Relaxed point defects in AsNa (P21/c)

Each is one defect in a periodic cell, named by the atoms that it adds and removes. Nearby atoms may have rearranged, and its site needn't be the most stable one. Unless it was free, the lattice is the bulk crystal's, which may come from another functional.

One interstitial Na atom (As32Na33, charge +1), relaxed in r2SCAN+rVV10:
65
Lattice="0 11.6276 0 -1.0144 5.8138 -10.2218 -12.3841 0 -0.0134" pbc="T T T"
Na -5.323 9.804 -10.217
Na -12.067 9.704 -9.857
Na -12.133 15.539 -9.873
Na -5.9 15.466 -9.918
As -11.947 6.84 -9.034
As -5.966 6.765 -9.03
As -5.926 12.499 -8.991
As -12.08 12.638 -9.008
Na -7.668 9.199 -8.884
Na -9.398 5.215 -8.475
Na -3.279 5.199 -8.514
Na -3.22 11.035 -8.38
Na -9.61 11.233 -8.234
As -4.131 8.132 -8.106
As -4.073 13.884 -8.124
As -10.288 14.026 -8.017
As -10.185 8.164 -7.935
As -12.925 5.309 -7.332
As -12.934 11.056 -7.272
As -6.705 5.178 -7.231
As -6.734 11.1 -7.1
Na -1.373 8.135 -6.887
Na -1.362 13.968 -6.91
Na -7.532 13.936 -6.807
As -4.859 3.814 -6.357
Na -7.463 7.85 -6.393
As -11.178 3.931 -6.288
As -4.923 9.609 -6.273
As -11.157 9.715 -6.242
Na -4.721 6.682 -5.415
Na -11.115 6.803 -5.404
Na -11.133 12.648 -5.411
Na -4.763 12.569 -5.438
Na -2.148 4.868 -4.845
Na -2.251 10.639 -4.78
Na -8.584 4.829 -4.742
Na -8.613 10.615 -4.698
As -2.129 13.519 -4.025
As -2.207 7.773 -3.928
As -8.456 13.558 -3.9
As -8.514 7.694 -3.765
Na -5.866 3.495 -3.438
Na -5.838 9.262 -3.368
Na -11.998 3.526 -3.336
Na -12.01 9.337 -3.325
As -6.627 12.123 -3.054
As -6.645 6.35 -2.905
As -0.425 6.429 -2.912
As -0.398 12.194 -2.927
As -3.073 3.486 -2.402
As -3.12 9.342 -2.205
As -9.299 3.472 -2.119
As -9.317 9.299 -2.063
Na -3.906 6.508 -1.813
Na -10.14 12.214 -1.759
Na -3.923 12.278 -1.799
Na -10.143 6.395 -1.665
As -1.361 4.826 -1.242
As -7.445 10.609 -1.218
As -1.337 10.675 -1.188
As -7.477 4.794 -1.132
Na -7.528 1.741 -0.62
Na -1.198 1.955 -0.361
Na -7.462 7.723 -0.279
Na -1.259 7.768 -0.342

One interstitial As atom (As33Na32, charge +1), loosely relaxed in r2SCAN+rVV10:
65
Lattice="0 11.6276 0 -1.0144 5.8138 -10.2218 -12.3841 0 -0.0134" pbc="T T T"
Na -12.028 15.496 -9.972
Na -5.986 15.44 -9.935
As -3.206 8.832 -9.829
Na -12.172 9.718 -9.845
Na -6.17 9.746 -9.798
As -11.776 6.76 -9.052
As -12.104 12.617 -9.055
As -6.115 6.635 -8.988
As -5.928 12.646 -8.975
Na -3.26 5.226 -8.668
Na -9.384 5.121 -8.478
Na -9.51 11.066 -8.461
Na -3.327 11.224 -8.345
As -10.296 13.957 -8.057
As -10.163 8.215 -7.98
As -4.108 14.016 -8.026
As -4.357 7.931 -7.907
As -12.906 5.263 -7.447
As -12.973 11.078 -7.309
As -6.825 11.106 -7.232
As -6.823 5.192 -7.136
Na -1.347 8.118 -7.001
Na -7.566 8.083 -6.767
Na -1.366 13.919 -6.832
Na -7.601 13.969 -6.834
As -11.219 3.861 -6.328
As -4.921 3.91 -6.265
As -11.172 9.731 -6.306
As -5.055 9.712 -6.305
Na -11.015 6.771 -5.547
Na -10.987 12.606 -5.512
Na -4.989 12.653 -5.371
Na -5.019 6.706 -5.221
Na -2.276 4.916 -5.023
Na -2.394 10.656 -4.878
Na -8.487 10.658 -4.77
Na -8.57 4.829 -4.712
As -2.406 7.783 -4.077
As -8.402 7.71 -3.897
As -8.396 13.556 -3.914
As -2.4 13.7 -3.787
Na -12.085 3.573 -3.451
Na -12.024 9.266 -3.475
Na -5.832 3.503 -3.267
As -0.493 6.465 -3.264
Na -5.879 9.337 -3.338
As -0.532 12.201 -3.235
As -6.599 12.224 -2.878
As -6.668 6.338 -2.829
As -3.141 9.312 -2.265
As -9.398 3.45 -2.192
As -9.3 9.29 -2.204
As -3.003 3.656 -1.913
Na -10.039 12.127 -1.947
Na -10.242 6.417 -1.801
Na -3.941 6.534 -1.661
Na -3.825 12.273 -1.583
As -1.282 10.611 -1.419
As -1.161 5.223 -1.287
As -7.5 10.628 -1.193
As -7.643 4.801 -1.141
Na -0.331 1.494 -0.66
Na -7.624 1.901 -0.311
Na -7.554 7.727 -0.3
Na -1.3 7.911 -0.271

One interstitial As atom (As33Na32, charge +3), loosely relaxed in r2SCAN+rVV10:
65
Lattice="0 11.6276 0 -1.0144 5.8138 -10.2218 -12.3841 0 -0.0134" pbc="T T T"
Na -6.041 9.69 -10
Na -12.077 15.425 -9.962
Na -6.029 15.538 -9.872
As -5.505 6.912 -9.026
As -12.295 12.319 -9.004
As -5.952 12.613 -9.019
As -12.293 6.867 -8.873
Na -3.179 5.054 -8.646
As -1.665 8.722 -8.581
Na -9.307 5.161 -8.485
Na -9.439 10.897 -8.521
Na -3.417 11.144 -8.507
As -10.428 13.627 -8.187
As -10.314 8.083 -8.142
As -4.152 13.939 -8.02
As -6.594 5.419 -7.359
As -3.864 7.887 -7.43
As -6.723 10.924 -7.347
As -12.926 5.05 -7.232
As -13.006 10.57 -7.2
Na -7.505 8.127 -6.875
Na -7.598 13.905 -6.922
Na -1.431 13.796 -6.847
As -11.019 3.738 -6.506
As -4.998 3.889 -6.32
As -11.056 9.436 -6.253
As -4.906 9.798 -6.218
Na -1.099 7.623 -6.009
Na -10.788 6.542 -5.356
Na -10.854 12.478 -5.441
Na -5.006 12.651 -5.393
Na -5.087 6.716 -5.099
Na -8.214 4.81 -4.836
Na -2.519 4.872 -4.813
Na -8.323 10.603 -4.777
Na -2.484 10.685 -4.708
As -8.328 13.485 -4.029
As -2.357 13.637 -3.97
As -8.367 7.732 -3.927
As -2.587 7.924 -3.719
Na -12.129 3.604 -3.635
Na -12.073 9.292 -3.38
Na -5.83 3.496 -3.29
Na -5.793 9.332 -3.222
As -0.463 12.22 -3.248
As -0.633 6.528 -3.106
As -6.685 6.371 -2.787
As -6.633 12.182 -2.849
As -9.387 3.464 -2.465
As -9.38 9.311 -2.268
As -3.114 3.582 -2.156
As -3.131 9.495 -1.929
Na -10.187 12.246 -1.928
Na -10.248 6.462 -1.847
Na -3.913 12.322 -1.752
Na -3.977 6.47 -1.63
As -1.262 4.958 -1.326
As -1.148 10.769 -1.306
As -7.724 4.766 -1.228
As -7.666 10.647 -1.16
Na -1.161 1.983 -0.892
Na -7.509 1.95 -0.408
Na -7.571 7.73 -0.344
Na -1.33 7.8 -0.341
Na -10.855 3.879 -0.076

One interstitial As atom (As33Na32, charge -1), loosely relaxed in r2SCAN+rVV10:
65
Lattice="0 11.6276 0 -1.0144 5.8138 -10.2218 -12.3841 0 -0.0134" pbc="T T T"
Na -5.816 15.526 -9.951
Na -12.144 9.603 -9.902
Na -12.198 15.427 -9.861
Na -5.96 9.802 -9.648
As -5.256 12.789 -9.44
As -5.805 6.769 -9.073
As -12.084 6.699 -9.031
As -12.138 12.506 -9.029
Na -9.466 5.115 -8.57
Na -9.521 10.899 -8.563
Na -3.126 5.209 -8.533
Na -3.15 10.949 -8.517
As -3.94 8.023 -8.175
As -10.258 8.047 -8.113
As -7.093 12.283 -8.132
As -10.333 13.858 -8.077
As -3.715 14.078 -7.98
As -6.695 5.166 -7.373
As -12.893 5.23 -7.222
As -12.927 10.955 -7.25
Na -1.331 8.08 -6.855
As -6.92 10.231 -6.829
Na -1.181 13.886 -6.769
Na -7.778 7.681 -6.724
Na -7.896 14.351 -6.565
As -11.075 3.838 -6.322
As -4.92 3.822 -6.338
As -4.722 9.538 -6.309
As -11.087 9.62 -6.341
Na -5.197 12.505 -5.798
Na -4.854 6.713 -5.538
Na -10.995 12.521 -5.464
Na -11.068 6.756 -5.445
Na -2.312 4.835 -4.818
Na -2.347 10.761 -4.797
Na -8.558 4.879 -4.603
Na -8.605 10.615 -4.621
As -2.229 7.776 -3.971
As -8.466 13.542 -3.869
As -2.221 13.603 -3.926
As -8.464 7.715 -3.832
Na -5.818 9.338 -3.504
Na -11.987 3.525 -3.413
Na -5.774 3.482 -3.374
Na -12.008 9.337 -3.421
As -0.41 6.41 -3.006
As -6.617 12.226 -2.961
As -0.364 12.259 -3.007
As -6.628 6.367 -2.94
As -3.063 3.518 -2.155
As -3.058 9.376 -2.23
As -9.326 3.466 -2.123
As -9.301 9.287 -2.09
Na -3.86 6.391 -1.969
Na -3.889 12.264 -1.786
Na -10.137 6.396 -1.683
Na -10.106 12.219 -1.686
As -1.233 10.676 -1.27
As -7.507 4.802 -1.197
As -1.217 4.851 -1.244
As -7.448 10.644 -1.214
Na -1.233 1.92 -0.394
Na -1.318 7.733 -0.38
Na -7.353 1.94 -0.328
Na -7.346 7.704 -0.313

One interstitial As atom (As33Na32, charge +2, atomic moments summing to 0.5 μB), loosely relaxed in r2SCAN+rVV10:
65
Lattice="0 11.6276 0 -1.0144 5.8138 -10.2218 -12.3841 0 -0.0134" pbc="T T T"
Na -12.093 15.45 -9.962
Na -6.01 9.626 -9.927
Na -6.026 15.471 -9.861
As -12.114 12.467 -9.066
As -5.837 6.773 -9.045
As -5.906 12.568 -9.026
As -12.159 6.886 -8.905
Na -3.263 5.103 -8.59
Na -9.371 5.124 -8.486
As -1.516 8.728 -8.5
Na -9.44 10.949 -8.518
Na -3.399 11.025 -8.512
As -10.228 8.105 -8.079
As -10.31 13.783 -8.125
As -4.102 13.89 -8.019
As -4.087 7.872 -7.654
As -12.934 5.084 -7.291
As -6.717 5.241 -7.297
As -12.883 10.685 -7.337
As -6.766 10.955 -7.325
Na -7.511 8.077 -6.869
Na -1.373 13.795 -6.864
Na -7.556 13.874 -6.905
As -11.085 3.788 -6.412
As -4.973 3.844 -6.309
As -4.969 9.721 -6.253
As -11.025 9.508 -6.247
Na -1.142 7.621 -6.02
Na -10.806 6.597 -5.401
Na -10.881 12.507 -5.447
Na -4.993 12.587 -5.406
Na -5.055 6.701 -5.199
Na -8.315 4.804 -4.81
Na -2.472 4.858 -4.814
Na -8.371 10.602 -4.779
Na -2.428 10.665 -4.812
As -8.374 13.502 -4.012
As -2.372 13.625 -3.958
As -8.384 7.73 -3.915
As -2.587 7.951 -3.728
Na -12.117 3.597 -3.558
Na -12.074 9.322 -3.366
Na -5.827 3.485 -3.319
Na -5.786 9.318 -3.258
As -0.482 12.238 -3.199
As -0.628 6.551 -3.124
As -6.647 12.183 -2.898
As -6.66 6.372 -2.834
As -9.36 3.471 -2.386
As -3.125 3.592 -2.152
As -9.375 9.314 -2.246
Na -10.237 6.46 -1.864
As -3.146 9.495 -1.925
Na -10.193 12.258 -1.891
Na -3.965 6.46 -1.653
Na -3.953 12.313 -1.725
As -1.252 4.974 -1.341
As -1.178 10.784 -1.266
As -7.646 4.775 -1.221
As -7.634 10.652 -1.181
Na -1.209 2.012 -0.794
Na -7.484 1.928 -0.385
Na -7.548 7.727 -0.358
Na -1.304 7.795 -0.329
Na -10.867 3.929 -0.042

Na in place of one As atom (As31Na33, charge +2), relaxed in r2SCAN+rVV10:
64
Lattice="0 11.6276 0 -1.0144 5.8138 -10.2218 -12.3841 0 -0.0134" pbc="T T T"
Na -12.522 6.764 -10.233
Na -5.92 9.703 -9.918
Na -12.195 9.83 -9.889
Na -12.029 15.26 -9.93
Na -5.846 15.508 -9.855
As -5.87 6.786 -9.001
As -5.818 12.609 -9.017
As -12.077 12.549 -8.915
Na -9.329 5.07 -8.475
Na -9.456 10.999 -8.453
Na -3.207 5.241 -8.374
Na -3.247 10.997 -8.408
As -10.776 7.697 -8.086
As -4.079 8.114 -7.979
As -4.004 13.92 -8.005
As -10.262 13.903 -7.946
As -12.363 5.681 -7.629
As -6.74 11.027 -7.323
As -6.682 5.203 -7.248
As -12.895 10.969 -7.153
Na -7.69 8.063 -6.911
Na -7.488 13.928 -6.893
Na -1.337 13.837 -6.756
Na -1.403 8.131 -6.714
As -11.052 9.516 -6.399
As -11.212 3.919 -6.334
As -4.849 3.883 -6.279
As -4.984 9.69 -6.276
Na -4.879 12.593 -5.452
Na -4.919 6.782 -5.375
Na -11.101 12.575 -5.406
Na -11.038 6.777 -5.18
Na -8.389 10.613 -4.893
Na -8.503 4.871 -4.816
Na -2.164 4.914 -4.845
Na -2.343 10.737 -4.713
As -8.425 13.661 -4.009
As -8.457 7.736 -3.905
As -2.241 7.835 -3.847
As -2.151 13.603 -3.84
Na -5.884 3.555 -3.389
Na -12.009 3.594 -3.294
Na -5.844 9.319 -3.342
Na -12.059 9.409 -3.349
As -6.685 12.215 -3.01
As -6.668 6.398 -2.911
As -0.459 6.46 -2.874
As -0.388 12.304 -2.713
As -3.181 3.632 -2.292
Na -9.872 12.068 -2.322
As -9.325 9.272 -2.173
As -9.317 3.461 -2.138
As -3.111 9.383 -2.106
Na -4.059 12.224 -1.843
Na -10.094 6.42 -1.688
Na -3.96 6.504 -1.727
As -7.521 4.832 -1.162
As -1.4 4.892 -1.178
As -7.537 10.685 -1.217
As -1.329 10.693 -1.048
Na -1.918 2.052 -0.376
Na -7.469 1.904 -0.316
Na -7.428 7.761 -0.277
Na -1.32 7.753 -0.254

Na in place of one As atom (As31Na33, charge +1, atomic moments summing to 0.4 μB), relaxed in r2SCAN+rVV10:
64
Lattice="0 11.6276 0 -1.0144 5.8138 -10.2218 -12.3841 0 -0.0134" pbc="T T T"
Na -12.117 9.856 -9.987
Na -12.044 15.224 -9.951
Na -12.417 6.681 -9.853
Na -5.927 9.693 -9.899
Na -5.877 15.507 -9.851
As -5.825 6.805 -9.018
As -12.074 12.537 -8.954
As -5.844 12.592 -8.998
Na -9.429 10.965 -8.465
Na -9.531 5.21 -8.359
Na -3.255 11.001 -8.416
Na -3.238 5.191 -8.349
As -10.47 8.122 -8.131
As -4.022 8.102 -7.964
As -10.219 13.858 -8.028
As -4.059 13.933 -7.983
As -12.75 5.175 -7.425
As -6.75 5.235 -7.308
As -6.716 11.007 -7.284
As -12.937 11.018 -7.172
Na -7.64 8.113 -6.955
Na -7.511 13.934 -6.908
Na -1.239 8.032 -6.787
Na -1.335 13.928 -6.806
As -11.081 3.793 -6.287
As -4.969 3.89 -6.276
As -11.084 9.639 -6.314
As -4.929 9.689 -6.263
Na -11.03 6.739 -5.435
Na -4.961 6.779 -5.397
Na -11.067 12.565 -5.43
Na -4.921 12.606 -5.404
Na -2.242 4.914 -4.89
Na -8.417 10.627 -4.871
Na -8.457 4.87 -4.805
Na -2.342 10.736 -4.739
As -8.374 13.605 -4.008
As -8.431 7.758 -3.95
As -2.265 7.839 -3.876
As -2.176 13.622 -3.828
Na -12.023 3.586 -3.355
Na -5.877 3.551 -3.361
Na -5.833 9.332 -3.337
Na -12.078 9.37 -3.345
As -6.657 6.413 -2.912
As -0.457 6.459 -2.95
As -6.672 12.188 -2.919
As -0.393 12.317 -2.712
As -3.182 3.642 -2.251
Na -9.935 12.104 -2.277
As -9.306 3.453 -2.216
As -9.352 9.272 -2.214
As -3.093 9.371 -2.095
Na -10.107 6.429 -1.773
Na -4 12.222 -1.807
Na -3.952 6.502 -1.723
As -7.547 4.839 -1.197
As -1.366 4.923 -1.205
As -7.615 10.674 -1.154
As -1.296 10.701 -1.048
Na -1.822 2.069 -0.365
Na -7.478 1.952 -0.301
Na -7.445 7.766 -0.298
Na -1.319 7.759 -0.241

As in place of one Na atom (As33Na31, charge +2), relaxed in r2SCAN+rVV10:
64
Lattice="0 11.6276 0 -1.0144 5.8138 -10.2218 -12.3841 0 -0.0134" pbc="T T T"
Na -12.052 15.527 -10.038
Na -5.945 9.643 -9.892
Na -12.187 9.721 -9.934
Na -5.939 15.492 -9.904
As -12.053 6.829 -9.164
As -5.935 6.747 -9.039
As -12.031 12.648 -8.984
As -5.933 12.555 -9.013
Na -9.435 11.009 -8.626
Na -9.42 5.243 -8.516
Na -3.358 5.216 -8.466
Na -3.335 10.946 -8.492
As -10.274 8.138 -8.1
As -4.105 13.909 -8.076
As -4.113 8.065 -8.03
As -10.392 14.162 -7.94
As -13.036 11.129 -7.361
As -6.77 5.195 -7.288
As -13.009 5.659 -7.256
As -6.794 11.007 -7.266
Na -7.521 8.082 -6.872
Na -7.572 13.936 -6.86
Na -1.43 13.945 -6.778
As -11.433 9.481 -6.393
As -4.952 3.837 -6.324
As -1.221 8.029 -6.346
As -4.974 9.658 -6.302
As -11.301 4.004 -6.211
Na -4.936 6.731 -5.464
Na -10.809 6.773 -5.375
Na -11.157 12.574 -5.416
Na -4.937 12.579 -5.447
Na -2.377 10.726 -4.879
Na -2.396 4.735 -4.772
Na -8.427 4.845 -4.764
Na -8.417 10.678 -4.744
As -2.22 7.615 -3.994
As -8.39 7.786 -3.929
As -8.46 13.596 -3.929
As -2.287 13.549 -3.846
Na -5.82 3.525 -3.378
Na -5.816 9.356 -3.367
Na -12.037 3.459 -3.312
Na -12.003 9.333 -3.33
As -0.364 6.317 -3.075
As -6.599 6.428 -2.958
As -6.647 12.245 -2.961
As -0.458 12.212 -2.911
As -3.026 9.323 -2.319
As -9.316 3.532 -2.17
As -9.279 9.318 -2.19
As -3.119 3.535 -2.146
Na -10.082 6.455 -1.763
Na -10.085 12.251 -1.827
Na -3.98 6.452 -1.661
Na -3.965 12.251 -1.72
As -1.308 4.942 -1.255
As -7.487 4.876 -1.234
As -1.307 10.613 -1.207
As -7.488 10.689 -1.207
Na -7.43 1.969 -0.387
Na -1.32 1.981 -0.276
Na -1.265 7.735 -0.291
Na -7.462 7.785 -0.318

As in place of one Na atom (As33Na31, charge -2), loosely relaxed in r2SCAN+rVV10:
64
Lattice="0 11.6276 0 -1.0144 5.8138 -10.2218 -12.3841 0 -0.0134" pbc="T T T"
Na -5.841 9.704 -9.91
Na -5.918 15.471 -9.89
Na -12.051 15.366 -9.834
As -12.206 12.29 -9.087
As -12.09 6.635 -8.974
As -5.874 6.762 -9.033
As -5.839 12.583 -9.018
Na -9.653 10.898 -8.614
Na -3.016 10.947 -8.496
Na -9.475 5.115 -8.429
Na -3.192 5.197 -8.446
As -10.3 8.035 -8.076
As -4.055 8.099 -8.086
As -4.016 13.902 -8.032
As -10.312 13.94 -7.949
As -6.722 5.21 -7.276
As -6.781 11.008 -7.323
As -12.891 5.162 -7.163
Na -1.268 8.179 -6.973
As -12.85 11.049 -7.05
Na -7.601 8.083 -6.867
Na -7.592 13.916 -6.915
Na -1.178 13.904 -6.861
As -4.955 9.677 -6.356
As -4.901 3.868 -6.318
As -11.015 9.619 -6.266
As -11.029 3.884 -6.142
Na -4.877 6.78 -5.485
Na -4.922 12.577 -5.484
Na -11.061 6.762 -5.429
Na -10.967 12.61 -5.381
Na -8.489 4.87 -4.797
Na -2.304 4.878 -4.788
Na -8.478 10.672 -4.801
Na -2.347 10.73 -4.787
As -2.365 7.9 -4.048
As -8.288 13.53 -3.989
As -8.495 7.781 -3.896
As -2.184 13.577 -3.935
Na -5.853 3.528 -3.409
Na -5.821 9.331 -3.409
Na -12.031 9.393 -3.411
Na -11.966 3.601 -3.263
As -6.638 6.465 -3
As -0.574 6.576 -3.041
As -6.538 12.134 -2.978
As -0.393 12.212 -2.905
As -3.189 3.443 -2.252
As -9.155 3.451 -2.237
As -3.146 9.383 -2.169
As -9.33 9.345 -2.14
Na -10.184 6.285 -1.74
Na -4.078 6.602 -1.75
Na -3.891 12.253 -1.718
Na -10.103 12.349 -1.641
As -1.635 5.148 -1.315
As -7.398 4.876 -1.238
As -7.488 10.671 -1.193
As -1.305 10.679 -1.176
As -12.004 4.298 -0.383
Na -7.424 1.944 -0.321
Na -1.149 1.964 -0.274
Na -1.27 7.839 -0.307
Na -7.558 7.757 -0.24

As in place of one Na atom (As33Na31, charge +1, atomic moments summing to 0.5 μB), relaxed in r2SCAN+rVV10:
64
Lattice="0 11.6276 0 -1.0144 5.8138 -10.2218 -12.3841 0 -0.0134" pbc="T T T"
Na -5.936 9.638 -9.898
Na -12.177 9.681 -9.91
Na -12.066 15.48 -9.942
Na -5.915 15.496 -9.898
As -12.06 6.757 -9.077
As -12.017 12.604 -9.073
As -5.916 6.752 -9.032
As -5.939 12.544 -9.014
Na -9.434 10.96 -8.618
Na -9.43 5.18 -8.516
Na -3.267 5.211 -8.451
Na -3.35 10.93 -8.487
As -10.234 13.925 -8.054
As -4.099 13.884 -8.089
As -10.334 8.117 -8.024
As -4.096 8.064 -8.009
As -13.063 11.141 -7.388
As -6.761 5.187 -7.29
As -12.901 5.269 -7.305
As -6.807 10.985 -7.264
Na -7.557 8.068 -6.853
Na -1.394 13.964 -6.867
Na -7.547 13.905 -6.846
As -11.132 3.844 -6.331
As -4.936 3.831 -6.344
As -11.465 9.576 -6.328
As -4.989 9.661 -6.291
As -1.299 8.318 -6.169
Na -4.926 6.728 -5.475
Na -4.925 12.57 -5.454
Na -11.047 6.713 -5.446
Na -11.152 12.574 -5.447
Na -2.384 10.781 -4.859
Na -2.31 4.838 -4.84
Na -8.496 4.858 -4.791
Na -8.461 10.69 -4.737
As -2.219 7.696 -3.935
As -8.471 7.794 -3.928
As -8.471 13.599 -3.92
As -2.263 13.609 -3.904
Na -12.005 3.513 -3.389
Na -5.835 3.539 -3.408
Na -5.841 9.362 -3.382
Na -11.994 9.38 -3.297
As -6.638 6.445 -3
As -0.368 6.375 -2.992
As -6.644 12.263 -2.962
As -0.457 12.264 -2.931
As -3.055 9.376 -2.27
As -9.303 3.538 -2.153
As -3.127 3.564 -2.191
As -9.293 9.351 -2.164
Na -10.075 6.457 -1.756
Na -10.113 12.273 -1.761
Na -4.007 6.462 -1.672
Na -3.947 12.291 -1.731
As -7.468 4.884 -1.245
As -1.329 4.932 -1.237
As -7.471 10.693 -1.211
As -1.303 10.682 -1.199
Na -7.459 1.959 -0.339
Na -1.307 1.993 -0.261
Na -7.452 7.783 -0.332
Na -1.263 7.774 -0.309

As in place of one Na atom (As33Na31, charge -1, atomic moments summing to 0.5 μB), loosely relaxed in r2SCAN+rVV10:
64
Lattice="0 11.6276 0 -1.0144 5.8138 -10.2218 -12.3841 0 -0.0134" pbc="T T T"
As -13.057 10.145 -10.122
Na -5.919 9.639 -9.943
Na -5.946 15.451 -9.9
Na -12.036 15.564 -9.873
As -12.053 6.723 -8.974
As -5.909 6.713 -9.012
As -5.9 12.539 -9.039
As -11.788 12.807 -9.042
Na -9.594 10.87 -8.655
Na -3.216 5.173 -8.482
Na -3.301 10.978 -8.507
Na -9.424 5.212 -8.398
As -4.094 8.082 -8.104
As -4.058 13.88 -8.094
As -10.283 8.082 -8.012
As -10.119 14.072 -7.844
As -12.831 11.058 -7.612
As -6.76 10.986 -7.284
As -12.902 5.185 -7.232
As -6.714 5.177 -7.234
Na -1.354 8.088 -6.953
Na -1.285 13.932 -6.906
Na -7.565 8.069 -6.823
Na -7.454 13.877 -6.812
As -4.871 3.817 -6.328
As -4.926 9.635 -6.335
As -11.191 9.682 -6.337
As -11.112 3.928 -6.119
Na -4.871 6.734 -5.462
Na -11.064 6.793 -5.441
Na -4.857 12.53 -5.439
Na -10.978 12.609 -5.418
Na -2.238 10.667 -4.887
Na -2.268 4.852 -4.795
Na -8.52 10.662 -4.779
Na -8.536 4.866 -4.747
As -2.334 7.842 -3.999
As -2.235 13.551 -3.989
As -8.494 7.772 -3.872
As -8.385 13.558 -3.942
Na -5.867 3.522 -3.415
Na -5.846 9.339 -3.4
Na -11.999 9.368 -3.381
Na -12.002 3.554 -3.255
As -6.643 6.436 -2.974
As -0.496 6.548 -3.049
As -6.602 12.173 -2.965
As -0.418 12.219 -3.005
As -3.179 3.406 -2.252
As -9.227 3.443 -2.154
As -3.135 9.367 -2.19
As -9.33 9.333 -2.125
Na -3.998 6.517 -1.75
Na -10.216 6.284 -1.664
Na -3.924 12.234 -1.747
Na -10.124 12.3 -1.705
As -1.485 5.027 -1.294
As -7.435 4.852 -1.231
As -7.498 10.672 -1.188
As -1.299 10.693 -1.234
Na -7.471 1.917 -0.311
Na -1.167 1.951 -0.298
Na -7.571 7.743 -0.266
Na -1.158 7.81 -0.34

One As vacancy (As63Na64, charge +1), relaxed in r2SCAN+rVV10:
127
Lattice="-11.3698 0 10.2084 1.0144 11.6276 10.2218 -1.0144 11.6276 -10.2218" pbc="T T T"
Na -1.415 13.761 -6.829
Na -4.847 12.557 -5.429
Na -2.264 10.648 -4.768
As -2.213 7.75 -3.854
As -2.187 13.555 -3.891
Na -5.839 9.366 -3.373
As -0.463 18.069 -2.995
As -0.417 6.42 -2.855
As -0.399 12.218 -2.89
As -6.636 12.263 -2.942
As -3.128 9.347 -2.159
As -3.086 15.138 -2.174
Na -3.943 6.43 -1.741
Na -3.93 12.266 -1.712
As -7.491 10.698 -1.205
As -1.312 10.664 -1.162
As -1.279 16.505 -1.227
As -1.307 4.828 -1.149
Na -1.28 1.911 -0.328
Na -7.469 7.783 -0.313
Na -1.393 7.761 -0.334
Na -7.541 13.583 -0.269
Na -1.26 13.584 -0.304
Na -1.27 19.391 -0.311
Na -4.911 9.667 0.332
Na -4.891 15.467 0.308
As -4.856 6.745 1.21
As -11.011 12.558 1.209
As -4.904 12.57 1.209
As -4.863 18.361 1.22
Na -8.452 10.957 1.715
Na -8.329 16.764 1.692
Na -2.223 16.79 1.746
Na -2.228 22.594 1.738
Na -2.133 5.216 1.767
Na -2.249 11.005 1.754
As -3.023 2.269 2.142
As -9.238 8.07 2.159
As -3.045 8.097 2.175
As -3.07 13.913 2.153
As -3.038 19.707 2.17
As -9.471 14.099 2.401
As -11.895 10.97 2.917
As -5.743 10.999 2.949
As -5.666 5.181 2.967
As -5.704 16.804 2.977
Na -6.54 8.063 3.391
Na -0.363 8.137 3.426
Na -6.549 13.907 3.367
Na -0.345 13.872 3.389
As -10.8 15.973 3.427
Na -6.557 19.703 3.377
Na -0.327 19.678 3.39
As -3.826 3.847 3.898
As -10.085 9.644 3.907
As -3.924 9.665 3.913
As -3.893 15.463 3.93
As -3.888 21.274 3.916
Na -10.062 6.734 4.811
Na -3.86 6.76 4.8
Na -10.069 12.512 4.836
Na -3.878 12.57 4.782
Na -9.99 18.425 4.843
Na -3.843 18.382 4.798
Na -1.252 4.801 5.426
Na -7.485 4.863 5.444
Na -1.307 10.697 5.444
Na -7.481 10.661 5.457
Na -7.439 16.505 5.466
Na -1.271 16.494 5.463
As -7.43 1.969 6.315
As -7.454 7.769 6.338
As -1.278 7.769 6.291
As -7.455 13.586 6.303
As -1.245 13.595 6.325
As -7.431 19.41 6.316
Na -11.002 3.533 6.842
Na -4.804 3.551 6.839
Na -10.984 15.2 6.832
Na -10.975 9.341 6.869
Na -4.822 9.351 6.856
Na -4.817 15.158 6.862
As -5.634 6.434 7.281
As -5.641 12.247 7.274
As 0.561 12.241 7.274
As -5.622 18.071 7.282
As -8.298 15.161 8.05
As -8.297 3.517 8.077
As -8.281 9.323 8.107
As -2.107 9.33 8.063
As -2.112 15.138 8.085
As -8.297 20.974 8.061
Na -9.112 0.62 8.459
Na -2.909 6.436 8.483
Na -2.925 12.25 8.482
Na -9.07 12.259 8.511
Na -9.113 18.084 8.495
Na -9.097 6.46 8.597
As -6.485 4.878 9.029
As -6.457 10.691 9.038
As -0.283 10.665 9.012
As -6.48 16.51 9.016
Na -6.394 7.776 9.908
Na -6.438 13.597 9.913
Na -10.071 3.776 10.441
Na -10.071 9.633 10.547
Na -10.043 15.46 10.549
Na -10.068 21.259 10.53
Na -3.845 9.654 10.556
Na -3.85 15.477 10.558
As -10.039 12.54 11.429
As -3.84 12.557 11.428
As -10.042 18.35 11.433
As -10.126 6.284 12.009
Na -7.407 10.973 11.97
Na -7.389 16.785 11.972
As -8.333 7.979 12.34
As -8.214 13.889 12.382
As -10.877 10.969 13.17
As -4.681 10.991 13.178
As -10.882 16.787 13.183
Na -5.487 13.895 13.6
As -9.036 9.613 14.095
As -9.064 15.451 14.135
Na -9.035 12.548 14.992
Na -6.456 10.684 15.661
Na -9.993 9.362 17.043
